Relaxed structures: Pmc21 ScAlN2(100) [wurtzite (11-20)] on Cmc21 BaZnF4(110)

3 cells of ScAlN2(100) on 2 of BaZnF4(110), with [010] along [001]; the film is strained by +0.9% and −2.5% in the plane and +1.1% along its normal. The learned potential PET-MAD placed the film on the substrate, for up to three pairs of terminations. DFT then relaxed up to 6 Å on each side of the interface, with the rest of the substrate held and the rest of the film rigid, and the same atoms of each slab alone.

The interface (36 Al, 20 Ba, 80 F, 72 N, 36 Sc and 20 Zn atoms), relaxed in r2SCAN+rVV10:
264
Lattice="5.7647 0 0 0 14.933 0 0 0 53.76" pbc="T T F"
F 2.773 2.723 6.916
F 2.773 10.19 6.916
Zn 2.816 1.023 7.636
Zn 2.816 8.49 7.636
F 4.244 7.26 7.745
F 4.244 14.726 7.745
F 1.517 7.115 7.795
F 1.517 14.582 7.795
Ba 2.987 4.802 8.5
Ba 2.987 12.268 8.5
F 5.356 3.62 9.008
F 5.356 11.086 9.008
F 2.653 1.682 9.532
F 2.653 9.149 9.532
Ba 5.761 0.742 9.72
Ba 5.761 8.209 9.72
F 1.37 5.626 10.38
F 4.383 6.074 10.356
F 1.37 13.093 10.38
F 4.383 13.54 10.356
Zn 5.554 4.506 10.804
Zn 5.554 11.973 10.804
F 3.632 3.753 11.124
F 3.632 11.219 11.124
F 0.818 2.929 11.375
F 0.818 10.396 11.375
Zn 2.676 2.103 11.598
Zn 2.676 9.569 11.598
F 4.244 0.969 11.87
F 4.244 8.436 11.87
F 1.477 0.549 11.97
F 1.477 8.015 11.97
Ba 2.863 5.901 12.613
Ba 2.863 13.368 12.613
F 5.519 4.965 12.912
F 5.519 12.431 12.912
F 2.636 2.837 13.537
F 2.636 10.304 13.537
Ba 5.754 1.911 13.81
Ba 5.754 9.377 13.81
F 4.358 7.247 14.436
F 4.358 14.713 14.436
F 1.354 6.859 14.551
F 1.354 14.325 14.551
Zn 5.557 5.725 14.884
Zn 5.557 13.191 14.884
F 3.696 4.879 15.133
F 3.696 12.345 15.133
F 0.813 4.112 15.358
F 0.813 11.578 15.358
Zn 2.674 3.266 15.607
Zn 2.674 10.732 15.607
F 4.236 2.132 15.941
F 4.236 9.598 15.941
F 1.475 1.744 16.055
F 1.475 9.21 16.055
Ba 2.872 7.08 16.681
Ba 2.872 14.546 16.681
F 5.519 6.153 16.954
F 5.519 13.62 16.954
F 2.636 4.026 17.579
F 2.636 11.492 17.579
Ba 5.754 3.099 17.852
Ba 5.754 10.566 17.852
F 4.358 0.969 18.478
F 4.358 8.435 18.478
F 1.354 0.581 18.592
F 1.354 8.047 18.592
Zn 5.557 6.913 18.926
Zn 5.557 14.38 18.926
F 3.696 6.067 19.174
F 3.696 13.534 19.174
F 0.813 5.3 19.4
F 0.813 12.767 19.4
Zn 2.674 4.454 19.649
Zn 2.674 11.921 19.649
F 4.236 3.32 19.982
F 4.236 10.787 19.982
F 1.475 2.932 20.096
F 1.475 10.399 20.096
Ba 2.872 0.802 20.723
Ba 2.872 8.268 20.723
F 5.519 7.342 20.995
F 5.519 14.808 20.995
F 2.636 5.214 21.621
F 2.636 12.681 21.621
Ba 5.674 11.936 21.898
Ba 5.708 4.042 21.965
F 4.275 2.038 22.495
F 4.571 9.65 22.7
F 1.276 1.756 22.861
F 1.663 8.724 22.934
F 3.931 14.391 22.872
Zn 5.498 0.592 23.01
Zn 5.637 8.022 22.955
F 3.844 7.116 23.173
F 0.43 6.15 23.441
F 0.903 13.898 23.386
Zn 2.314 6.055 23.484
Zn 2.78 13.132 23.658
F 1.745 11.475 24.079
F 4.349 12.033 24.331
F 2.525 4.365 24.364
F 5.501 3.667 24.501
F 5.654 8.259 25.048
F 5.134 0.539 25.086
Ba 3.367 9.657 25.192
F 2.332 7.146 25.31
F 2.602 14.476 25.324
Ba 1.439 2.277 25.591
Ba 4.314 5.393 25.887
Ba 0.601 12.86 25.954
Zn 4.006 0.248 26.642
Zn 0.873 7.764 26.658
F 0.816 10.393 26.905
F 4.206 2.939 26.971
F 0.777 5.662 27.084
F 4.18 13.138 27.132
F 4.463 7.914 27.189
F 0.45 0.422 27.3
N 3.24 0.724 28.294
N 1.627 3.188 28.279
N 1.709 8.179 28.289
N 3.364 10.637 28.261
N 3.35 5.647 28.367
N 1.628 13.102 28.4
Al 3.332 2.577 28.485
Al 1.656 4.993 28.517
Al 3.395 7.461 28.54
Al 1.66 10.033 28.453
Al 3.316 12.433 28.537
Al 1.576 14.911 28.597
Sc 4.363 0.148 29.997
Sc 0.624 2.637 29.971
Sc 4.375 5.106 30.022
Sc 0.62 7.622 30
Sc 4.357 10.088 29.955
N 0.687 10.395 30.043
Sc 0.601 12.543 30.042
N 0.663 0.49 30.137
N 4.299 2.949 30.058
N 0.688 5.478 30.074
N 4.31 7.945 30.101
N 4.295 12.938 30.08
Al 1.567 0.032 31.748
N 3.329 0.648 31.687
Al 3.415 2.53 31.723
N 1.656 3.14 31.692
Al 1.567 5.017 31.726
N 3.324 5.629 31.711
Al 3.42 7.503 31.738
N 1.658 8.111 31.692
Al 1.573 9.989 31.719
N 3.332 10.601 31.686
Al 3.42 12.479 31.73
N 1.663 13.088 31.716
Sc 4.353 0.127 33.388
N 0.676 0.445 33.388
Sc 0.634 2.612 33.389
N 4.309 2.953 33.388
Sc 4.353 5.104 33.388
N 0.676 5.423 33.388
Sc 0.634 7.59 33.389
N 4.309 7.93 33.388
Sc 4.353 10.082 33.388
N 0.676 10.4 33.388
Sc 0.634 12.567 33.389
N 4.309 12.908 33.388
Al 1.565 0.039 35.066
N 3.319 0.668 35.066
Al 3.429 2.536 35.066
N 1.67 3.139 35.066
Al 1.565 5.017 35.066
N 3.319 5.646 35.066
Al 3.429 7.514 35.066
N 1.67 8.117 35.066
Al 1.565 9.994 35.066
N 3.319 10.623 35.066
Al 3.429 12.491 35.066
N 1.67 13.094 35.066
Sc 4.353 0.127 36.745
N 0.676 0.445 36.745
Sc 0.634 2.612 36.746
N 4.309 2.953 36.745
Sc 4.353 5.104 36.745
N 0.676 5.423 36.745
Sc 0.634 7.59 36.746
N 4.309 7.93 36.745
Sc 4.353 10.082 36.745
N 0.676 10.4 36.745
Sc 0.634 12.567 36.746
N 4.309 12.908 36.745
Al 1.565 0.039 38.423
N 3.319 0.668 38.423
Al 3.429 2.536 38.423
N 1.67 3.139 38.423
Al 1.565 5.017 38.423
N 3.319 5.646 38.423
Al 3.429 7.514 38.423
N 1.67 8.117 38.423
Al 1.565 9.994 38.423
N 3.319 10.623 38.423
Al 3.429 12.491 38.423
N 1.67 13.094 38.423
Sc 4.353 0.127 40.102
N 0.676 0.445 40.102
Sc 0.634 2.612 40.103
N 4.309 2.953 40.102
Sc 4.353 5.104 40.102
N 0.676 5.423 40.102
Sc 0.634 7.59 40.103
N 4.309 7.93 40.102
Sc 4.353 10.082 40.102
N 0.676 10.4 40.102
Sc 0.634 12.567 40.103
N 4.309 12.908 40.102
Al 1.565 0.039 41.781
N 3.319 0.668 41.781
Al 3.429 2.536 41.781
N 1.67 3.139 41.781
Al 1.565 5.017 41.781
N 3.319 5.646 41.781
Al 3.429 7.514 41.781
N 1.67 8.117 41.781
Al 1.565 9.994 41.781
N 3.319 10.623 41.781
Al 3.429 12.491 41.781
N 1.67 13.094 41.781
N 0.682 0.462 43.436
N 4.313 2.956 43.434
N 0.682 5.44 43.436
N 4.313 7.934 43.434
N 0.682 10.418 43.436
N 4.313 12.911 43.434
Sc 4.356 0.136 43.458
Sc 0.638 2.623 43.464
Sc 4.356 5.114 43.458
Sc 0.638 7.601 43.464
Sc 4.356 10.092 43.458
Sc 0.638 12.578 43.464
Al 1.538 0.08 45.134
Al 3.459 2.571 45.132
Al 1.538 5.058 45.134
Al 3.459 7.548 45.132
Al 1.538 10.036 45.134
Al 3.459 12.526 45.132
N 3.325 0.677 45.172
N 1.672 3.165 45.176
N 3.325 5.655 45.172
N 1.672 8.142 45.176
N 3.325 10.633 45.172
N 1.672 13.12 45.176
N 0.59 0.547 46.7
N 4.41 3.034 46.697
N 0.59 5.524 46.7
N 4.41 8.012 46.697
N 0.59 10.502 46.7
N 4.41 12.99 46.697
Sc 4.378 0.159 46.828
Sc 0.622 2.646 46.834
Sc 4.378 5.136 46.828
Sc 0.622 7.624 46.834
Sc 4.378 10.114 46.828
Sc 0.622 12.602 46.834

The strained slab of Pmc21 ScAlN2(100) [wurtzite (11-20)] alone (36 Al, 72 N and 36 Sc atoms), relaxed in r2SCAN+rVV10:
144
Lattice="5.7647 0 0 0 14.933 0 0 0 32" pbc="T T F"
N 3.367 0.698 6.759
N 1.625 3.187 6.758
N 3.368 5.676 6.758
N 1.625 8.165 6.758
N 3.368 10.654 6.758
N 1.625 13.143 6.758
Al 3.228 2.452 7.042
Al 1.765 4.941 7.042
Al 3.228 7.43 7.042
Al 1.765 9.918 7.042
Al 3.228 12.407 7.042
Al 1.765 14.896 7.042
Sc 4.397 0.131 8.402
Sc 0.595 2.62 8.402
Sc 4.398 5.109 8.402
Sc 0.595 7.597 8.402
Sc 4.398 10.087 8.402
Sc 0.595 12.575 8.402
N 0.7 0.481 8.488
N 4.293 2.971 8.488
N 0.7 5.459 8.488
N 4.293 7.948 8.488
N 0.7 10.436 8.488
N 4.293 12.926 8.488
Al 1.58 0.031 10.148
N 3.337 0.646 10.109
Al 3.413 2.522 10.148
N 1.655 3.132 10.109
Al 1.58 5.008 10.148
N 3.337 5.623 10.109
Al 3.414 7.5 10.148
N 1.655 8.109 10.109
Al 1.58 9.986 10.148
N 3.337 10.601 10.109
Al 3.414 12.478 10.148
N 1.655 13.087 10.109
Sc 4.356 0.123 11.798
N 0.68 0.441 11.798
Sc 0.638 2.608 11.799
N 4.312 2.949 11.798
Sc 4.356 5.101 11.798
N 0.68 5.419 11.798
Sc 0.638 7.586 11.799
N 4.312 7.927 11.798
Sc 4.356 10.078 11.798
N 0.68 10.397 11.798
Sc 0.638 12.563 11.799
N 4.312 12.904 11.798
Al 1.569 0.035 13.476
N 3.322 0.664 13.476
Al 3.432 2.532 13.476
N 1.673 3.135 13.476
Al 1.569 5.013 13.476
N 3.322 5.642 13.476
Al 3.432 7.51 13.476
N 1.673 8.113 13.476
Al 1.569 9.991 13.476
N 3.322 10.62 13.476
Al 3.432 12.488 13.476
N 1.673 13.091 13.476
Sc 4.356 0.123 15.155
N 0.68 0.441 15.155
Sc 0.638 2.608 15.156
N 4.312 2.949 15.155
Sc 4.356 5.101 15.155
N 0.68 5.419 15.155
Sc 0.638 7.586 15.156
N 4.312 7.927 15.155
Sc 4.356 10.078 15.155
N 0.68 10.397 15.155
Sc 0.638 12.563 15.156
N 4.312 12.904 15.155
Al 1.569 0.035 16.834
N 3.322 0.664 16.834
Al 3.432 2.532 16.834
N 1.673 3.135 16.834
Al 1.569 5.013 16.834
N 3.322 5.642 16.834
Al 3.432 7.51 16.834
N 1.673 8.113 16.834
Al 1.569 9.991 16.834
N 3.322 10.62 16.834
Al 3.432 12.488 16.834
N 1.673 13.091 16.834
Sc 4.356 0.123 18.512
N 0.68 0.441 18.512
Sc 0.638 2.608 18.513
N 4.312 2.949 18.512
Sc 4.356 5.101 18.512
N 0.68 5.419 18.512
Sc 0.638 7.586 18.513
N 4.312 7.927 18.512
Sc 4.356 10.078 18.512
N 0.68 10.397 18.512
Sc 0.638 12.563 18.513
N 4.312 12.904 18.512
Al 1.569 0.035 20.191
N 3.322 0.664 20.191
Al 3.432 2.532 20.191
N 1.673 3.135 20.191
Al 1.569 5.013 20.191
N 3.322 5.642 20.191
Al 3.432 7.51 20.191
N 1.673 8.113 20.191
Al 1.569 9.991 20.191
N 3.322 10.62 20.191
Al 3.432 12.488 20.191
N 1.673 13.091 20.191
N 0.686 0.459 21.846
N 4.316 2.952 21.844
N 0.686 5.436 21.846
N 4.316 7.93 21.844
N 0.686 10.414 21.846
N 4.316 12.908 21.844
Sc 4.36 0.133 21.868
Sc 0.642 2.619 21.874
Sc 4.36 5.11 21.868
Sc 0.642 7.597 21.874
Sc 4.36 10.088 21.868
Sc 0.642 12.575 21.874
Al 1.542 0.076 23.544
Al 3.463 2.567 23.542
Al 1.542 5.054 23.544
Al 3.463 7.545 23.542
Al 1.542 10.032 23.544
Al 3.463 12.522 23.542
N 3.328 0.674 23.582
N 1.676 3.161 23.586
N 3.328 5.651 23.582
N 1.676 8.139 23.586
N 3.328 10.629 23.582
N 1.676 13.116 23.586
N 0.593 0.543 25.11
N 4.413 3.031 25.108
N 0.593 5.521 25.11
N 4.413 8.008 25.108
N 0.593 10.498 25.11
N 4.413 12.986 25.108
Sc 4.381 0.155 25.239
Sc 0.625 2.643 25.244
Sc 4.381 5.133 25.239
Sc 0.625 7.62 25.244
Sc 4.381 10.11 25.239
Sc 0.625 12.598 25.244

The interface (36 Al, 20 Ba, 80 F, 72 N, 36 Sc and 20 Zn atoms), relaxed in r2SCAN+rVV10:
264
Lattice="5.7647 0 0 0 14.933 0 0 0 53.76" pbc="T T F"
F 2.773 2.723 6.539
F 2.773 10.19 6.539
Zn 2.816 1.023 7.26
Zn 2.816 8.49 7.26
F 1.517 7.115 7.419
F 4.244 7.26 7.369
F 1.517 14.582 7.419
F 4.244 14.726 7.369
Ba 2.987 4.802 8.124
Ba 2.987 12.268 8.124
F 5.356 3.62 8.632
F 5.356 11.086 8.632
F 2.653 1.682 9.156
F 2.653 9.149 9.156
Ba 5.761 0.742 9.344
Ba 5.761 8.209 9.344
F 1.37 5.626 10.003
F 4.383 6.074 9.98
F 1.37 13.093 10.003
F 4.383 13.54 9.98
Zn 5.554 4.506 10.427
Zn 5.554 11.973 10.427
F 3.632 3.753 10.748
F 3.632 11.219 10.748
F 0.818 2.929 10.999
F 0.818 10.396 10.999
Zn 2.676 2.103 11.222
Zn 2.676 9.569 11.222
F 4.244 0.969 11.493
F 4.244 8.436 11.493
F 1.477 0.549 11.594
F 1.477 8.015 11.594
Ba 2.863 5.901 12.236
Ba 2.863 13.368 12.236
F 5.519 4.965 12.536
F 5.519 12.431 12.536
F 2.636 2.837 13.161
F 2.636 10.304 13.161
Ba 5.754 1.911 13.434
Ba 5.754 9.377 13.434
F 4.358 7.247 14.06
F 4.358 14.713 14.06
F 1.354 6.859 14.174
F 1.354 14.325 14.174
Zn 5.557 5.725 14.508
Zn 5.557 13.191 14.508
F 3.696 4.879 14.757
F 3.696 12.345 14.757
F 0.813 4.112 14.982
F 0.813 11.578 14.982
Zn 2.674 3.266 15.231
Zn 2.674 10.732 15.231
F 4.236 2.132 15.564
F 4.236 9.598 15.564
F 1.475 1.744 15.678
F 1.475 9.21 15.678
Ba 2.872 7.08 16.305
Ba 2.872 14.546 16.305
F 5.519 6.153 16.577
F 5.519 13.62 16.577
F 2.636 4.026 17.203
F 2.636 11.492 17.203
Ba 5.754 3.099 17.475
Ba 5.754 10.566 17.475
F 4.358 0.969 18.102
F 4.358 8.435 18.102
F 1.354 0.581 18.216
F 1.354 8.047 18.216
Zn 5.557 6.913 18.549
Zn 5.557 14.38 18.549
F 3.696 6.067 18.798
F 3.696 13.534 18.798
F 0.813 5.3 19.024
F 0.813 12.767 19.024
Zn 2.674 4.454 19.273
Zn 2.674 11.921 19.273
F 4.236 3.32 19.606
F 4.236 10.787 19.606
F 1.475 2.932 19.72
F 1.475 10.399 19.72
Ba 2.872 0.802 20.347
Ba 2.872 8.268 20.347
F 5.519 7.342 20.619
F 5.519 14.808 20.619
F 2.636 5.214 21.245
F 2.636 12.681 21.245
Ba 5.758 4.367 21.552
Ba 5.729 11.666 21.576
F 4.298 9.604 22.178
F 4.457 2.183 22.3
F 1.316 9.275 22.328
F 1.46 1.68 22.362
Zn 5.62 0.622 22.472
F 3.745 7.188 22.62
Zn 5.53 8.097 22.639
F 3.824 14.677 22.755
F 0.828 6.469 22.977
F 0.699 13.912 23.062
Zn 2.805 5.644 23.295
Zn 2.55 13.137 23.32
F 4.012 11.832 23.618
F 1.643 4.104 23.734
F 4.368 4.55 23.9
F 1.324 11.655 24.031
Ba 2.779 9.42 24.483
Ba 2.978 1.991 24.555
F 5.273 8.424 24.644
F 2.605 6.764 24.941
F 2.846 14.13 25.011
F 0.602 1.081 25.121
Ba 5.145 13.149 25.491
Ba 0.434 5.684 25.56
F 4.362 10.754 26.543
F 1.374 3.438 26.551
F 4.481 1.116 26.794
F 1.065 8.696 26.789
F 4.478 6.784 26.925
F 1.03 14.042 27.012
Zn 0.756 1.184 27.097
Zn 4.959 8.74 27.277
Sc 1.802 3.583 28.621
Sc 3.722 0.846 28.676
N 1.703 1.402 28.73
Sc 3.82 5.908 28.695
Sc 1.885 8.446 28.703
Sc 3.84 11.095 28.655
Sc 1.752 13.271 28.732
N 3.759 3.868 28.845
N 1.828 6.333 28.807
N 3.906 8.914 28.82
N 3.758 13.675 28.822
N 1.858 11.228 28.88
N 4.801 1.456 30.299
N 0.725 3.975 30.326
Al 0.814 0.884 30.376
Al 4.723 3.351 30.363
Al 0.872 5.864 30.378
N 4.87 6.483 30.355
Al 4.792 8.348 30.429
N 0.798 8.922 30.361
Al 0.888 10.804 30.429
N 4.897 11.438 30.368
Al 4.737 13.318 30.418
N 0.731 13.947 30.358
Sc 3.811 0.963 32.047
N 1.719 1.294 32.037
Sc 1.771 3.456 32.022
Sc 3.84 5.893 32.037
Sc 3.825 10.908 32.04
Sc 1.78 13.396 32.046
N 3.872 3.741 32.072
N 1.752 6.241 32.075
Sc 1.806 8.387 32.07
N 3.882 8.757 32.067
N 1.744 11.246 32.095
N 3.864 13.736 32.085
Al 0.857 0.853 33.729
N 4.863 1.455 33.729
Al 4.758 3.333 33.729
N 0.747 3.962 33.729
Al 0.857 5.83 33.729
N 4.863 6.433 33.729
Al 4.758 8.311 33.729
N 0.747 8.94 33.729
Al 0.857 10.808 33.729
N 4.863 11.411 33.729
Al 4.758 13.289 33.729
N 0.747 13.918 33.729
Sc 3.827 0.928 35.408
N 1.737 1.269 35.407
Sc 1.781 3.421 35.407
N 3.869 3.739 35.408
Sc 3.827 5.906 35.408
N 1.737 6.247 35.407
Sc 1.781 8.399 35.407
N 3.869 8.717 35.408
Sc 3.827 10.884 35.408
N 1.737 11.225 35.407
Sc 1.781 13.376 35.407
N 3.869 13.695 35.408
Al 0.857 0.853 37.086
N 4.863 1.455 37.086
Al 4.758 3.333 37.086
N 0.747 3.962 37.086
Al 0.857 5.83 37.086
N 4.863 6.433 37.086
Al 4.758 8.311 37.086
N 0.747 8.94 37.086
Al 0.857 10.808 37.086
N 4.863 11.411 37.086
Al 4.758 13.289 37.086
N 0.747 13.918 37.086
Sc 3.827 0.928 38.766
N 1.737 1.269 38.764
Sc 1.781 3.421 38.764
N 3.869 3.739 38.765
Sc 3.827 5.906 38.766
N 1.737 6.247 38.764
Sc 1.781 8.399 38.764
N 3.869 8.717 38.765
Sc 3.827 10.884 38.766
N 1.737 11.225 38.764
Sc 1.781 13.376 38.764
N 3.869 13.695 38.765
Al 0.857 0.853 40.443
N 4.863 1.455 40.443
Al 4.758 3.333 40.443
N 0.747 3.962 40.443
Al 0.857 5.83 40.443
N 4.863 6.433 40.443
Al 4.758 8.311 40.443
N 0.747 8.94 40.443
Al 0.857 10.808 40.443
N 4.863 11.411 40.443
Al 4.758 13.289 40.443
N 0.747 13.918 40.443
Sc 3.827 0.928 42.123
N 1.737 1.269 42.121
Sc 1.781 3.421 42.122
N 3.869 3.739 42.122
Sc 3.827 5.906 42.123
N 1.737 6.247 42.121
Sc 1.781 8.399 42.122
N 3.869 8.717 42.122
Sc 3.827 10.884 42.123
N 1.737 11.225 42.121
Sc 1.781 13.376 42.122
N 3.869 13.695 42.122
Al 0.841 0.851 43.766
N 4.847 1.462 43.817
Al 4.767 3.336 43.766
N 0.759 3.953 43.816
Al 0.841 5.828 43.766
N 4.847 6.439 43.817
Al 4.767 8.314 43.766
N 0.759 8.931 43.816
Al 0.841 10.806 43.766
N 4.847 11.417 43.817
Al 4.767 13.291 43.766
N 0.759 13.909 43.816
N 1.719 1.291 45.431
N 3.891 3.779 45.432
N 1.719 6.269 45.431
N 3.891 8.756 45.432
N 1.719 11.246 45.431
N 3.891 13.734 45.432
Sc 3.79 0.939 45.518
Sc 1.822 3.428 45.515
Sc 3.79 5.917 45.518
Sc 1.822 8.406 45.515
Sc 3.79 10.894 45.518
Sc 1.822 13.384 45.515
Al 0.647 0.773 46.857
Al 4.967 3.262 46.856
Al 0.647 5.751 46.857
Al 4.967 8.24 46.856
Al 0.647 10.728 46.857
Al 4.967 13.218 46.856
N 4.815 1.513 47.162
N 0.8 4.001 47.161
N 4.815 6.49 47.162
N 0.8 8.978 47.161
N 4.815 11.468 47.162
N 0.8 13.956 47.161

The strained slab of Pmc21 ScAlN2(100) [wurtzite (11-20)] alone (36 Al, 72 N and 36 Sc atoms), relaxed in r2SCAN+rVV10:
144
Lattice="5.7647 0 0 0 14.933 0 0 0 32" pbc="T T F"
Sc 3.847 0.947 6.774
Sc 1.828 3.436 6.776
Sc 3.847 5.924 6.774
Sc 1.828 8.413 6.776
Sc 3.847 10.902 6.774
Sc 1.828 13.391 6.776
N 1.873 1.352 6.909
N 3.802 3.841 6.908
N 1.873 6.329 6.909
N 3.802 8.819 6.908
N 1.873 11.307 6.909
N 3.802 13.796 6.908
N 4.895 1.469 8.421
N 0.78 3.959 8.422
N 4.895 6.447 8.421
N 0.78 8.937 8.422
N 4.895 11.425 8.421
N 0.78 13.915 8.422
Al 0.909 0.868 8.466
Al 4.766 3.355 8.466
Al 0.909 5.845 8.466
Al 4.766 8.333 8.466
Al 0.909 10.823 8.466
Al 4.766 13.311 8.466
Sc 3.858 0.931 10.122
Sc 1.817 3.423 10.124
Sc 3.858 5.909 10.122
Sc 1.817 8.401 10.124
Sc 3.858 10.886 10.122
Sc 1.817 13.378 10.124
N 1.77 1.27 10.155
N 3.905 3.754 10.155
N 1.77 6.248 10.155
N 3.905 8.732 10.155
N 1.77 11.226 10.155
N 3.905 13.709 10.155
Al 0.888 0.84 11.808
N 4.894 1.443 11.808
Al 4.789 3.32 11.808
N 0.778 3.95 11.808
Al 0.888 5.818 11.808
N 4.894 6.42 11.808
Al 4.789 8.298 11.808
N 0.778 8.927 11.808
Al 0.888 10.795 11.808
N 4.894 11.398 11.808
Al 4.789 13.276 11.808
N 0.778 13.905 11.808
Sc 3.858 0.916 13.488
N 1.768 1.256 13.487
Sc 1.812 3.408 13.487
N 3.901 3.727 13.487
Sc 3.858 5.893 13.488
N 1.768 6.234 13.487
Sc 1.812 8.386 13.487
N 3.901 8.704 13.487
Sc 3.858 10.871 13.488
N 1.768 11.212 13.487
Sc 1.812 13.364 13.487
N 3.901 13.682 13.487
Al 0.888 0.84 15.165
N 4.894 1.443 15.165
Al 4.789 3.32 15.165
N 0.778 3.95 15.165
Al 0.888 5.818 15.165
N 4.894 6.42 15.165
Al 4.789 8.298 15.165
N 0.778 8.927 15.165
Al 0.888 10.795 15.165
N 4.894 11.398 15.165
Al 4.789 13.276 15.165
N 0.778 13.905 15.165
Sc 3.858 0.916 16.845
N 1.768 1.256 16.844
Sc 1.812 3.408 16.844
N 3.901 3.727 16.844
Sc 3.858 5.893 16.845
N 1.768 6.234 16.844
Sc 1.812 8.386 16.844
N 3.901 8.704 16.844
Sc 3.858 10.871 16.845
N 1.768 11.212 16.844
Sc 1.812 13.364 16.844
N 3.901 13.682 16.844
Al 0.888 0.84 18.523
N 4.894 1.443 18.523
Al 4.789 3.32 18.523
N 0.778 3.95 18.523
Al 0.888 5.818 18.523
N 4.894 6.42 18.523
Al 4.789 8.298 18.523
N 0.778 8.927 18.523
Al 0.888 10.795 18.523
N 4.894 11.398 18.523
Al 4.789 13.276 18.523
N 0.778 13.905 18.523
Sc 3.858 0.916 20.202
N 1.768 1.256 20.201
Sc 1.812 3.408 20.201
N 3.901 3.727 20.201
Sc 3.858 5.893 20.202
N 1.768 6.234 20.201
Sc 1.812 8.386 20.201
N 3.901 8.704 20.201
Sc 3.858 10.871 20.202
N 1.768 11.212 20.201
Sc 1.812 13.364 20.201
N 3.901 13.682 20.201
Al 0.872 0.838 21.846
Al 4.798 3.323 21.846
Al 0.872 5.816 21.846
Al 4.798 8.301 21.846
Al 0.872 10.793 21.846
Al 4.798 13.279 21.846
N 4.878 1.449 21.896
N 0.791 3.941 21.896
N 4.878 6.427 21.896
N 0.791 8.918 21.896
N 4.878 11.404 21.896
N 0.791 13.896 21.896
N 1.75 1.278 23.511
N 3.923 3.766 23.512
N 1.75 6.256 23.511
N 3.923 8.744 23.512
N 1.75 11.234 23.511
N 3.923 13.721 23.512
Sc 3.821 0.926 23.598
Sc 1.853 3.416 23.594
Sc 3.821 5.904 23.598
Sc 1.853 8.393 23.594
Sc 3.821 10.882 23.598
Sc 1.853 13.371 23.594
Al 0.678 0.76 24.937
Al 4.999 3.25 24.936
Al 0.678 5.738 24.937
Al 4.999 8.227 24.936
Al 0.678 10.716 24.937
Al 4.999 13.205 24.936
N 4.846 1.5 25.242
N 0.831 3.988 25.241
N 4.846 6.478 25.242
N 0.831 8.966 25.241
N 4.846 11.455 25.242
N 0.831 13.943 25.241
